Relaxed structures from a DFT study of these cases:
- MoO2Cl2 adsorbed on a full inhibitor layer of butyltrihydroxysilane (bound by Si(nBu)(OH)3 + H* → SiC4H11O2* + H2O; 2.8 per nm²) on amorphous SiO2 with 4.1 OH per nm²
- the reaction [C4H10O2Si]H* + MoO2Cl2 → [C4H10O2Si]MoO2Cl* + HCl at a full inhibitor layer of butyltrihydroxysilane (bound by Si(nBu)(OH)3 + H* → SiC4H11O2* + H2O; 2.8 per nm²) on amorphous SiO2 with 4.1 OH per nm²
- the reaction O-H* + MoO2Cl2 → O-MoO2Cl* + HCl at a full inhibitor layer of butyltrihydroxysilane (bound by Si(nBu)(OH)3 + H* → SiC4H11O2* + H2O; 2.8 per nm²) on amorphous SiO2 with 4.1 OH per nm²
- MoO2Cl2 adsorbed on a full inhibitor layer of butyltrihydroxysilane (bound by Si(nBu)(OH)3 + H* → SiC4H11O2* + H2O; 2.8 per nm²), less one molecule per cell, on amorphous SiO2 with 4.1 OH per nm²
- the reaction O-H* + MoO2Cl2 → O-MoO2Cl* + HCl at a full inhibitor layer of butyltrihydroxysilane (bound by Si(nBu)(OH)3 + H* → SiC4H11O2* + H2O; 2.8 per nm²), less one molecule per cell, on amorphous SiO2 with 4.1 OH per nm²
- the reaction [C4H10O2Si]H* + MoO2Cl2 → [C4H10O2Si]MoO2Cl* + HCl at a full inhibitor layer of butyltrihydroxysilane (bound by Si(nBu)(OH)3 + H* → SiC4H11O2* + H2O; 2.8 per nm²), less one molecule per cell, on amorphous SiO2 with 4.1 OH per nm²

They can include metastable forms and reference structures, such as a clean host or a free molecule. Learned potentials proposed many of the starting structures, and made any amorphous part.

A slab (C16H52O68Si33), relaxed in r2SCAN+rVV10 with the first 34 atoms held:
169
Lattice="12.0481 0 0 -0.1842 12.0409 0 0 0 30" pbc="T T F"
H 6.495 8.504 6
H 1.397 2.37 6.221
H 5.891 4.253 6.189
H 11.44 11.547 6.236
O 0.269 11.591 6.618
O 0.771 2.226 6.933
O 8.161 3.645 7.092
H 10.633 4.226 7.212
Si 6.606 3.958 7.436
Si 6.571 8.685 7.449
Si 0.771 0.764 7.654
O 7.192 10.182 7.744
H 2.94 4.14 7.884
Si 9.444 3.98 8.027
O 5.941 2.668 8.148
O 7.549 7.546 8.092
O 5.076 8.57 8.086
O 2.237 0.405 8.21
O 6.488 5.182 8.481
O 9.145 0.083 8.704
O 11.695 0.874 8.784
O 9.067 5.368 8.81
O 3.884 10.753 8.875
O 9.703 2.679 8.951
Si 7.654 6.183 8.968
Si 7.948 10.878 9.001
Si 3.326 0.06 9.346
Si 10.2 1.178 9.301
Si 4.285 9.267 9.312
O 8.806 9.659 9.647
O 2.968 8.441 9.835
O 6.863 11.426 10.101
O 5.329 9.28 10.562
O 2.308 11.819 10.685
Si 3.017 4.3 9.336
O 3.023 5.894 9.475
O 4.479 1.162 9.666
Si 5.372 2.515 9.674
O 4.386 3.742 9.991
O 1.805 3.61 10.17
O 7.314 6.467 10.517
Si 2.864 7.026 10.588
O 6.545 2.641 10.818
O 10.339 1.079 10.901
Si 9.213 9.475 11.204
O 1.424 6.788 11.302
O 10.712 9.998 11.403
O 11.746 3.232 11.585
O 4.147 7.041 11.59
Si 1.316 3.312 11.688
O 9.03 7.968 11.73
Si 7.111 11.483 11.704
O 9.076 3.155 11.886
Si 7.668 7.107 11.95
Si 4.978 8.408 11.933
O 7.974 0.856 12.014
Si 10.487 2.3 11.953
Si 7.608 2.418 12.028
Si 2.025 0.299 12.139
O 8.195 10.362 12.103
O 2.001 1.933 12.226
O 0.324 11.849 12.317
O 6.443 8.027 12.496
O 1.678 4.573 12.67
Si 11.483 10.572 12.697
O 5.877 11.346 12.74
Si 1.16 6.119 12.762
O 3.987 9.277 12.862
O 7.953 5.974 13.042
O 0.391 9.352 13.15
O 11.683 6.174 13.334
O 2.762 11.618 13.252
O 10.762 1.74 13.434
O 7.139 2.725 13.553
H 9.219 3.925 13.759
O 1.942 7.153 13.763
O 10.394 11.116 13.784
Si 3.369 10.292 13.965
Si 1.164 8.5 14.291
H 7.923 10.248 14.334
Si 5.939 11.308 14.393
Si 10.321 0.554 14.451
O 9.246 4.374 14.616
Si 8.483 5.817 14.563
O 8.76 0.836 14.737
O 4.953 6.779 14.798
Si 7.452 1.798 14.883
Si 11.249 6.597 14.873
H 4.006 6.684 14.945
O 9.662 6.898 14.901
O 2.279 9.501 14.882
O 7.126 10.305 14.873
O 6.226 0.755 14.989
O 4.556 10.721 14.954
O 0.001 7.974 15.289
O 7.303 5.951 15.636
O 11.145 0.598 15.805
H 1.992 1.779 15.758
O 1.768 0.853 15.903
O 11.695 5.452 15.909
H 6.666 8.936 15.955
Si 5.932 6.779 16.113
O 7.547 2.681 16.205
H 10.264 3.674 16.233
O 6.372 8.261 16.586
H 0.176 10.171 16.618
H 5.627 3.95 16.719
H 3.939 4.413 16.669
Si 0.42 0.524 16.762
O 2.002 6.356 16.842
O 1.481 3.834 16.939
O 10.086 3.093 16.989
Si 0.781 5.285 17.109
H 1.818 7.267 17.086
C 4.838 4.444 17.291
H 1.088 3.084 17.435
H 2.534 10.697 17.434
C 0.376 10.857 17.447
Si 8.52 2.992 17.495
H 7.745 5.073 17.523
C 5.222 5.902 17.568
H 5.182 1.724 17.734
H 3.45 2.021 17.683
H 11.375 2.189 17.675
O 0.157 1.699 17.884
H 4.349 6.463 17.917
H 10.737 7.216 17.961
H 8.835 0.726 18.137
O 8.049 4.403 18.148
C 1.705 10.508 18.124
H 11.591 10.707 18.146
C 4.348 2.166 18.288
H 1.733 9.432 18.348
H 5.949 5.954 18.388
C 4.595 3.642 18.564
C 8.494 1.606 18.703
C -0.086 5.586 18.714
H 11.148 4.859 18.812
C 11.392 7.008 18.817
H 0.157 7.744 18.757
H 7.464 1.385 19
H 3.742 4.071 19.104
H 2.116 0.311 19.208
H 4.221 1.6 19.213
H 5.467 3.755 19.218
H 9.529 9.001 19.383
H 4.096 11.073 19.419
C 1.94 11.277 19.418
H 0.603 5.397 19.545
H 10.338 2.256 19.667
C 9.385 1.789 19.94
H 9.974 11.834 19.909
H 9.741 6.588 20.12
C 10.607 7.258 20.1
C 3.251 10.894 20.088
H 1.101 11.099 20.102
C 10.157 8.707 20.227
H 11.019 9.38 20.248
H 3.261 9.833 20.352
C 9.689 0.466 20.637
H 8.901 2.478 20.64
H 8.565 12.027 20.933
H 11.23 6.985 20.959
H 3.419 11.465 21.003
H 9.584 8.876 21.141
H 11.553 1.082 21.548
C 10.603 0.629 21.842
H 10.638 11.709 22.312
H 10.148 1.274 22.597

A slab (C16Cl2H52MoO70Si33), relaxed in r2SCAN+rVV10 with the first 34 atoms held:
174
Lattice="12.0481 0 0 -0.1842 12.0409 0 0 0 30" pbc="T T F"
H 6.495 8.504 6
H 1.397 2.37 6.221
H 5.891 4.253 6.189
H 11.44 11.547 6.236
O 0.269 11.591 6.618
O 0.771 2.226 6.933
O 8.161 3.645 7.092
H 10.633 4.226 7.212
Si 6.606 3.958 7.436
Si 6.571 8.685 7.449
Si 0.771 0.764 7.654
O 7.192 10.182 7.744
H 2.94 4.14 7.884
Si 9.444 3.98 8.027
O 5.941 2.668 8.148
O 7.549 7.546 8.092
O 5.076 8.57 8.086
O 2.237 0.405 8.21
O 6.488 5.182 8.481
O 9.145 0.083 8.704
O 11.695 0.874 8.784
O 9.067 5.368 8.81
O 3.884 10.753 8.875
O 9.703 2.679 8.951
Si 7.654 6.183 8.968
Si 7.948 10.878 9.001
Si 3.326 0.06 9.346
Si 10.2 1.178 9.301
Si 4.285 9.267 9.312
O 8.806 9.659 9.647
O 2.968 8.441 9.835
O 6.863 11.426 10.101
O 5.329 9.28 10.562
O 2.308 11.819 10.685
Si 3.019 4.312 9.334
O 3.04 5.904 9.492
O 4.482 1.16 9.666
Si 5.373 2.515 9.681
O 4.378 3.737 9.994
O 1.787 3.643 10.152
O 7.282 6.473 10.504
Si 2.85 7.035 10.601
O 10.323 1.074 10.897
O 6.522 2.644 10.856
Si 9.216 9.451 11.199
O 1.405 6.796 11.304
O 10.726 9.938 11.402
O 11.724 3.253 11.551
O 4.116 7.073 11.623
Si 1.291 3.341 11.666
O 9.014 7.943 11.717
Si 7.133 11.462 11.724
Si 10.477 2.31 11.927
O 9.068 3.16 11.857
Si 7.65 7.09 11.94
Si 4.978 8.423 11.942
O 7.96 0.853 12.023
Si 7.611 2.416 12.049
Si 1.961 0.337 12.091
O 8.232 10.358 12.096
O 1.979 1.961 12.186
O 0.249 11.907 12.201
O 6.426 7.995 12.514
Si 11.524 10.574 12.643
O 1.656 4.587 12.664
Si 1.129 6.129 12.766
O 5.959 11.283 12.835
O 4.039 9.308 12.917
O 7.938 5.915 12.99
O 0.534 9.427 13.057
O 2.644 11.607 13.197
O 11.651 6.17 13.337
O 10.754 1.751 13.405
O 7.237 2.713 13.606
H 9.287 3.879 13.755
O 1.905 7.155 13.774
O 10.49 11.095 13.803
Si 3.31 10.34 13.929
Si 1.166 8.53 14.26
Si 10.41 0.555 14.443
O 4.931 5.474 14.403
H 4.134 4.951 14.527
Si 8.49 5.77 14.498
Si 5.886 11.342 14.481
O 9.335 4.378 14.581
O 8.847 0.768 14.782
Si 11.193 6.68 14.846
O 9.593 6.913 14.848
Si 7.572 1.776 14.931
O 2.292 9.501 14.89
O 4.375 10.997 14.922
O 6.302 0.79 15.039
O -0.12 8.114 15.146
O 6.829 10.26 15.236
H 9.854 9.942 15.339
O 1.888 0.95 15.533
O 7.283 5.851 15.561
H 2.765 0.601 15.719
O 11.334 0.661 15.731
Si 5.659 6.089 15.723
O 5.542 7.748 15.69
H 4.639 8.067 15.816
O 11.655 5.656 15.995
O 7.728 2.653 16.25
H 10.368 3.762 16.282
O 1.852 4.337 16.483
Si 0.67 0.713 16.598
H 4.109 3.585 16.595
Cl 9.63 9.681 16.587
H 1.562 3.443 16.743
H 0.75 10.376 16.813
O 1.844 6.881 16.857
Si 0.906 5.538 17.023
O 10.211 3.197 17.054
H 5.775 3.392 17.097
Mo 6.593 9.735 17.067
C 4.84 3.89 17.35
H 7.821 5.195 17.334
C 5.016 5.409 17.306
H 1.61 7.632 17.412
O 4.942 9.75 17.397
O 0.556 2.059 17.523
H 11.705 2.458 17.497
Si 8.638 3.117 17.546
H 4.047 5.894 17.476
C 0.683 11.185 17.551
O 7.14 11.079 17.916
H 3.299 1.676 18
O 8.096 4.574 18.021
H 2.8 11.419 18.022
H 5.667 5.738 18.122
H 11.8 11.005 18.098
H 9.571 0.248 18.185
Cl 7.43 7.973 18.271
H 2.466 9.08 18.252
H 4.985 1.333 18.394
H 10.283 5.949 18.483
C 1.871 11.109 18.514
C 4.102 1.902 18.706
C 4.376 3.396 18.713
C 0.288 5.327 18.751
H 0.048 4.269 18.903
H 7.528 1.522 18.972
C 8.528 1.973 18.985
H 3.467 3.936 19.001
H 11.341 7.249 19.001
C 9.581 0.864 19.091
C 11.125 6.181 19.143
C 2.092 9.706 19.072
H 10.582 1.305 19.157
H 1.714 11.812 19.338
H 1.13 5.532 19.425
H 1.133 9.288 19.406
H 5.138 3.643 19.461
H 10.092 10.2 19.562
H 3.793 1.531 19.684
H 8.558 2.599 19.885
H 4.051 10.112 19.888
C 3.104 9.675 20.208
H 8.153 11.606 20.258
C 9.166 12.015 20.308
H 8.587 6.317 20.375
C 10.172 10.877 20.418
H 3.303 8.655 20.544
H 11.198 11.256 20.45
C 10.704 5.941 20.589
H 10.563 4.864 20.734
H 9.524 7.751 20.793
C 9.428 6.677 20.97
H 2.741 10.246 21.066
H 9.391 0.593 21.211
H 11.525 6.232 21.254
H 10.008 10.285 21.321
H 9.183 6.533 22.024

A slab (C16ClH51MoO70Si33), relaxed in r2SCAN+rVV10 with the first 34 atoms held:
172
Lattice="12.0481 0 0 -0.1842 12.0409 0 0 0 30" pbc="T T F"
H 6.495 8.504 6
H 1.397 2.37 6.221
H 5.891 4.253 6.189
H 11.44 11.547 6.235
O 0.269 11.591 6.618
O 0.771 2.226 6.933
O 8.161 3.645 7.092
H 10.633 4.226 7.212
Si 6.606 3.958 7.436
Si 6.571 8.685 7.449
Si 0.771 0.764 7.654
O 7.192 10.182 7.744
H 2.94 4.14 7.884
Si 9.444 3.98 8.027
O 5.941 2.668 8.148
O 7.549 7.546 8.092
O 5.076 8.57 8.086
O 2.237 0.405 8.21
O 6.488 5.182 8.481
O 9.145 0.083 8.704
O 11.695 0.874 8.784
O 9.067 5.368 8.81
O 3.884 10.753 8.875
O 9.703 2.679 8.951
Si 7.654 6.183 8.968
Si 7.948 10.878 9.001
Si 3.326 0.06 9.346
Si 10.2 1.178 9.301
Si 4.285 9.267 9.312
O 8.806 9.659 9.647
O 2.968 8.441 9.835
O 6.863 11.426 10.101
O 5.329 9.28 10.562
O 2.308 11.819 10.685
Si 3.018 4.311 9.337
O 3.035 5.902 9.495
O 4.478 1.16 9.666
Si 5.368 2.513 9.673
O 4.383 3.74 9.992
O 1.796 3.635 10.163
O 7.281 6.483 10.5
Si 2.851 7.036 10.603
O 6.529 2.627 10.836
O 10.313 1.068 10.9
Si 9.209 9.467 11.206
O 1.405 6.811 11.304
O 10.702 9.995 11.417
O 11.726 3.225 11.54
O 4.122 7.061 11.623
Si 1.291 3.336 11.676
O 9.024 7.952 11.718
Si 7.118 11.462 11.713
Si 10.472 2.302 11.932
O 9.059 3.153 11.856
Si 7.652 7.11 11.93
Si 4.972 8.422 11.94
Si 7.608 2.404 12.03
Si 1.988 0.334 12.11
O 7.959 0.842 12.052
O 8.195 10.347 12.098
O 2 1.962 12.202
O 0.276 11.917 12.247
O 6.434 8.024 12.498
O 1.606 4.596 12.666
Si 11.481 10.619 12.681
Si 1.091 6.14 12.756
O 5.889 11.308 12.763
O 3.977 9.319 12.85
O 7.926 5.919 12.967
O 0.472 9.45 13.093
O 11.595 6.218 13.28
O 2.672 11.657 13.285
O 10.728 1.786 13.427
O 7.16 2.725 13.567
H 9.293 3.916 13.725
O 1.859 7.162 13.784
O 10.436 11.169 13.803
Si 3.321 10.31 13.944
H 5.685 3.978 14.075
Si 1.111 8.539 14.277
Si 5.904 11.324 14.405
Si 10.369 0.602 14.479
Si 8.425 5.771 14.498
O 9.244 4.36 14.582
O 5.083 4.347 14.728
O 8.812 0.87 14.846
Si 11.153 6.67 14.815
H 3.933 7.043 14.823
Si 7.486 1.819 14.931
O 9.546 6.89 14.882
O 4.898 7.033 14.869
O 2.266 9.498 14.878
O 4.475 10.817 14.94
O 6.263 0.764 14.992
O 7.046 10.299 14.964
O 11.874 8.103 15.154
H 2.44 1.161 15.256
O 7.169 5.871 15.492
Si 5.505 5.677 15.57
O 1.727 1.658 15.663
O 11.288 0.697 15.771
O 11.684 5.584 15.872
O 7.509 2.739 16.228
H 1.781 3.519 16.223
H 10.215 3.732 16.286
O 1.971 4.447 16.42
H 0.955 10.634 16.526
Si 0.607 0.945 16.642
Mo 7.581 9.865 16.708
O 1.779 6.924 16.842
Cl 9.812 9.697 16.941
O 10.009 3.17 17.048
Si 0.905 5.53 16.95
H 4.108 3.54 17.163
O 6.851 8.442 17.225
H 7.681 5.305 17.263
C 4.955 5.513 17.325
C 0.97 11.367 17.34
H 4.002 6.054 17.369
H 3.108 11.773 17.42
Si 8.43 3.2 17.523
H 1.574 7.63 17.461
H 2.903 9.342 17.469
H 11.448 2.474 17.653
O 7.028 11.092 17.718
O 0.28 2.059 17.768
H 5.686 3.556 17.916
C 4.738 4.096 17.86
O 8.01 4.709 17.95
H 5.637 6.076 17.973
H 10.327 6.319 17.994
H 0.182 11.048 18.035
C 2.328 11.323 18.047
H 9.602 0.512 18.294
C 2.754 9.899 18.4
C 0.126 5.378 18.623
H 11.775 4.368 18.748
H 4.847 10.351 18.721
H 7.305 1.494 18.815
C 11.047 6.405 18.816
H 11.448 7.427 18.763
H 1.932 9.412 18.945
C 8.232 2.06 18.961
H 2.945 2.275 18.999
H 2.288 11.929 18.958
C 9.395 1.091 19.203
C 4.089 4.088 19.238
H 3.196 4.723 19.21
C 4.026 9.845 19.234
H 10.311 1.654 19.409
H 0.891 5.495 19.399
H 8.428 7.101 19.423
H 4.339 8.816 19.424
H 4.559 2.013 19.669
C 3.696 2.685 19.678
H 10.372 10.645 19.743
H 8.07 2.675 19.854
H 4.77 4.545 19.965
C 10.284 6.244 20.124
H 8.068 11.574 20.146
H 9.889 5.223 20.172
C 9.138 7.24 20.241
H 9.507 8.268 20.198
H 3.884 10.341 20.197
C 9.145 0.13 20.359
C 10.153 11.26 20.62
H 3.275 2.675 20.686
H 11.049 11.844 20.844
H 10.974 6.353 20.968
H 8.592 7.12 21.179
H 8.918 0.711 21.261
H 9.972 10.586 21.459

A slab (C16Cl2H52MoO70Si33), relaxed in r2SCAN+rVV10 with the first 34 atoms held:
174
Lattice="12.0481 0 0 -0.1842 12.0409 0 0 0 30" pbc="T T F"
H 6.495 8.504 6
H 1.397 2.37 6.221
H 5.891 4.253 6.189
H 11.44 11.547 6.236
O 0.269 11.591 6.618
O 0.771 2.226 6.933
O 8.161 3.645 7.092
H 10.633 4.226 7.212
Si 6.606 3.958 7.436
Si 6.571 8.685 7.449
Si 0.771 0.764 7.654
O 7.192 10.182 7.744
H 2.94 4.14 7.884
Si 9.444 3.98 8.027
O 5.941 2.668 8.148
O 7.549 7.546 8.092
O 5.076 8.57 8.086
O 2.237 0.405 8.21
O 6.488 5.182 8.481
O 9.145 0.083 8.704
O 11.695 0.874 8.784
O 9.067 5.368 8.81
O 3.884 10.753 8.875
O 9.703 2.679 8.951
Si 7.654 6.183 8.968
Si 7.948 10.878 9.001
Si 3.326 0.06 9.346
Si 10.2 1.178 9.301
Si 4.285 9.267 9.312
O 8.806 9.659 9.647
O 2.968 8.441 9.835
O 6.863 11.426 10.101
O 5.329 9.28 10.562
O 2.308 11.819 10.685
Si 3.021 4.305 9.339
O 2.988 5.896 9.498
O 4.471 1.169 9.666
Si 5.372 2.517 9.673
O 4.398 3.756 9.986
O 1.823 3.598 10.178
O 7.299 6.474 10.509
Si 2.841 7.036 10.606
O 6.543 2.62 10.822
O 10.317 1.069 10.899
Si 9.212 9.465 11.205
O 1.407 6.823 11.339
O 10.708 9.984 11.416
O 11.734 3.237 11.521
O 4.131 7.047 11.598
Si 1.298 3.326 11.687
O 9.02 7.959 11.73
Si 7.106 11.466 11.705
Si 10.485 2.307 11.926
O 9.065 3.146 11.873
Si 7.659 7.095 11.948
Si 4.972 8.409 11.934
Si 7.602 2.405 12.035
Si 2.005 0.312 12.126
O 7.956 0.838 12.061
O 8.195 10.351 12.101
O 1.99 1.949 12.248
O 0.291 11.896 12.267
O 6.432 8.013 12.503
O 1.616 4.593 12.676
Si 11.484 10.602 12.688
O 5.861 11.288 12.716
Si 1.084 6.139 12.783
O 3.967 9.273 12.866
O 7.963 5.932 13.002
O 0.474 9.441 13.114
O 11.591 6.183 13.313
O 2.705 11.636 13.285
O 10.798 1.783 13.406
O 7.141 2.729 13.558
H 9.27 3.893 13.711
O 1.841 7.151 13.833
O 10.397 11.164 13.773
Si 3.345 10.29 13.966
Si 1.104 8.548 14.325
H 7.895 10.109 14.296
Si 5.963 11.244 14.37
Si 10.407 0.608 14.454
Si 8.408 5.73 14.546
O 4.828 6.309 14.462
H 3.874 6.444 14.477
O 9.199 4.292 14.59
O 8.878 0.973 14.842
O 6.314 0.698 14.928
Si 7.482 1.803 14.882
Si 11.174 6.653 14.853
O 2.267 9.509 14.905
O 7.128 10.244 14.862
O 4.542 10.743 14.936
O 9.567 6.798 14.965
H 1.994 2.029 15.073
O 11.826 8.123 15.147
O 7.151 5.803 15.519
O 11.397 0.621 15.702
O 1.363 2.35 15.725
O 11.83 5.612 15.897
Si 5.602 6.2 15.899
O 7.34 2.678 16.232
H 9.855 3.734 16.155
H 5.982 8.564 16.229
H 1.862 3.776 16.453
H 2.136 11.603 16.497
Si 0.535 1.239 16.654
H 5.701 2.399 16.714
O 2.118 4.654 16.831
O 4.924 4.989 16.781
C 5.528 7.779 16.845
H 4.463 8.048 16.912
O 9.775 3.337 17.04
O 1.571 7.212 16.964
Si 0.883 5.732 17.122
Cl 4.545 2.028 17.223
C 1.504 12.004 17.297
H 7.842 0.005 17.371
H 9.531 0.465 17.38
H 8.325 9.66 17.508
H 0.313 10.195 17.466
H 11.111 2.561 17.645
Si 8.257 3.059 17.589
H 10.032 10.089 17.557
H 2.227 7.39 17.65
H 2.368 0.528 17.948
O 11.915 2.046 17.873
C 8.666 0.307 18.03
H 2.612 9.584 18.062
C 0.896 10.86 18.114
O 7.716 4.432 18.231
H 10.059 5.921 18.216
H 7.238 7.735 18.165
C 6.148 7.786 18.246
C 9.145 9.932 18.177
Mo 3.981 4.645 18.386
H 6.08 9.92 18.532
C 8.307 1.618 18.736
C 0.061 5.419 18.735
H 11.956 4.338 18.819
H 6.917 4.424 18.789
O 3.367 6.158 18.836
H 5.851 6.897 18.81
H 9.343 9.08 18.83
C 1.975 10.051 18.825
H 0.198 11.265 18.856
C 10.792 6.153 18.997
H 10.946 7.238 18.966
C 5.733 9.015 19.047
H 4.64 9.07 19.05
C 8.805 11.191 18.964
H 7.355 1.527 19.272
H 0.73 8.331 19.256
Cl 2.536 3.177 19.45
O 5.304 4.407 19.426
H 2.628 10.737 19.377
H 9.06 1.85 19.501
H 0.784 5.663 19.524
H 7.955 11.008 19.629
H 9.646 11.474 19.608
C 1.414 9.005 19.776
H 8.202 6.475 19.97
H 2.204 8.4 20.225
H 9.964 4.695 20.332
C 10.209 5.764 20.353
C 6.238 8.991 20.482
H 7.327 8.951 20.519
H 0.854 9.479 20.586
C 8.98 6.573 20.728
H 9.229 7.633 20.818
H 5.86 8.11 21.008
H 5.914 9.875 21.035
H 10.984 5.884 21.119
H 8.559 6.252 21.683

A slab (C16ClH51MoO70Si33), relaxed in r2SCAN+rVV10 with the first 34 atoms held:
172
Lattice="12.0481 0 0 -0.1842 12.0409 0 0 0 30" pbc="T T F"
H 6.495 8.504 6
H 1.397 2.37 6.221
H 5.891 4.253 6.189
H 11.44 11.547 6.236
O 0.269 11.591 6.618
O 0.771 2.226 6.933
O 8.161 3.645 7.092
H 10.633 4.226 7.212
Si 6.606 3.958 7.436
Si 6.571 8.685 7.449
Si 0.771 0.764 7.654
O 7.192 10.182 7.744
H 2.94 4.14 7.884
Si 9.444 3.98 8.027
O 5.941 2.668 8.148
O 7.549 7.546 8.092
O 5.076 8.57 8.086
O 2.237 0.405 8.21
O 6.488 5.182 8.481
O 9.145 0.083 8.704
O 11.695 0.874 8.784
O 9.067 5.368 8.81
O 3.884 10.753 8.875
O 9.703 2.679 8.951
Si 7.654 6.183 8.968
Si 7.948 10.878 9.001
Si 3.326 0.06 9.346
Si 10.2 1.178 9.301
Si 4.285 9.267 9.312
O 8.806 9.659 9.647
O 2.968 8.441 9.835
O 6.863 11.426 10.101
O 5.329 9.28 10.562
O 2.308 11.819 10.685
Si 3.019 4.301 9.339
O 2.977 5.892 9.501
O 4.469 1.171 9.667
Si 5.372 2.518 9.675
O 4.398 3.759 9.984
O 1.826 3.58 10.175
O 7.304 6.472 10.511
Si 2.839 7.035 10.605
O 6.535 2.624 10.83
O 10.321 1.071 10.898
Si 9.209 9.472 11.207
O 1.406 6.821 11.343
O 10.704 9.993 11.421
O 11.732 3.239 11.524
O 4.132 7.044 11.594
Si 1.296 3.319 11.683
O 9.025 7.964 11.729
Si 7.105 11.476 11.707
Si 10.475 2.314 11.92
O 9.057 3.154 11.868
Si 7.672 7.091 11.949
Si 4.982 8.401 11.928
O 7.964 0.847 12.046
Si 7.595 2.41 12.046
Si 2.006 0.303 12.128
O 8.189 10.354 12.103
O 1.982 1.943 12.267
O 0.294 11.89 12.28
O 6.436 7.996 12.505
O 1.628 4.584 12.672
Si 11.48 10.599 12.698
O 5.865 11.322 12.731
Si 1.096 6.129 12.786
O 3.989 9.266 12.867
O 8 5.932 13
O 0.468 9.432 13.118
O 11.613 6.166 13.339
O 2.713 11.624 13.278
O 10.778 1.783 13.398
O 7.138 2.73 13.569
H 9.279 3.856 13.706
O 1.862 7.14 13.831
O 10.397 11.162 13.786
Si 3.362 10.286 13.96
Si 1.118 8.537 14.315
H 7.92 10.185 14.347
Si 10.373 0.614 14.447
O 4.865 6.157 14.394
H 3.921 6.353 14.393
Si 5.96 11.279 14.389
Si 8.462 5.712 14.535
O 9.271 4.29 14.569
O 8.834 0.943 14.81
H 1.755 2.146 14.753
Si 7.458 1.821 14.919
Si 11.206 6.64 14.882
O 2.288 9.489 14.889
O 7.124 10.276 14.881
O 4.546 10.741 14.941
O 6.273 0.728 14.972
O 9.6 6.788 14.987
O 11.863 8.109 15.166
O 7.197 5.776 15.503
O 1.327 2.417 15.571
O 11.357 0.675 15.698
Si 5.642 6.144 15.827
O 11.861 5.609 15.936
H 5.942 8.518 16.114
O 7.421 2.709 16.243
H 9.946 3.709 16.168
H 1.745 11.358 16.157
H 1.913 3.817 16.36
Si 0.575 1.289 16.541
C 5.499 7.735 16.74
O 2.165 4.663 16.8
O 4.996 4.93 16.757
H 4.428 7.978 16.796
O 1.574 7.211 17.05
C 1.545 11.988 17.027
O 9.865 3.319 17.055
Si 0.923 5.709 17.154
H 2.69 0.405 17.287
H 9.577 0.449 17.331
H 8.345 9.642 17.446
H 10.052 10.06 17.434
H 7.704 12.036 17.354
H 11.233 2.583 17.642
Si 8.332 3.042 17.582
O 0.016 2.088 17.821
H 2.166 7.418 17.781
H 2.54 9.607 17.811
H 0.195 10.516 17.866
C 8.727 0.285 17.998
H 7.203 7.674 18.071
C 6.116 7.778 18.141
C 9.19 9.901 18.088
C 1.063 11.106 18.185
O 7.843 4.423 18.266
Mo 4.099 4.608 18.349
H 10.141 5.931 18.251
H 6.178 9.918 18.366
C 8.389 1.591 18.725
H 5.777 6.927 18.743
H 9.409 9.039 18.721
C 2.158 10.167 18.672
Cl 3.092 2.615 18.816
H -0.066 4.283 18.842
H 7.04 4.419 18.813
C 0.121 5.358 18.772
H 4.667 9.181 18.847
O 3.283 5.974 18.93
C 5.752 9.054 18.891
C 8.888 11.152 18.904
C 10.878 6.141 19.033
H 11.079 7.219 18.991
H 2.999 10.769 19.035
H 0.721 11.732 19.016
H 7.445 1.499 19.275
O 5.397 4.438 19.43
H 0.848 8.612 19.421
H 9.156 1.809 19.479
H 9.755 11.417 19.521
H 0.851 5.581 19.559
H 8.061 10.964 19.596
C 1.69 9.218 19.766
H 8.282 6.526 19.939
H 2.484 8.538 20.085
C 6.201 9.036 20.345
H 9.998 4.732 20.385
C 10.267 5.794 20.386
H 7.281 8.911 20.426
H 1.355 9.771 20.647
C 9.045 6.637 20.712
H 9.31 7.696 20.773
H 5.734 8.205 20.881
H 5.93 9.96 20.859
H 11.027 5.92 21.165
H 8.598 6.354 21.667
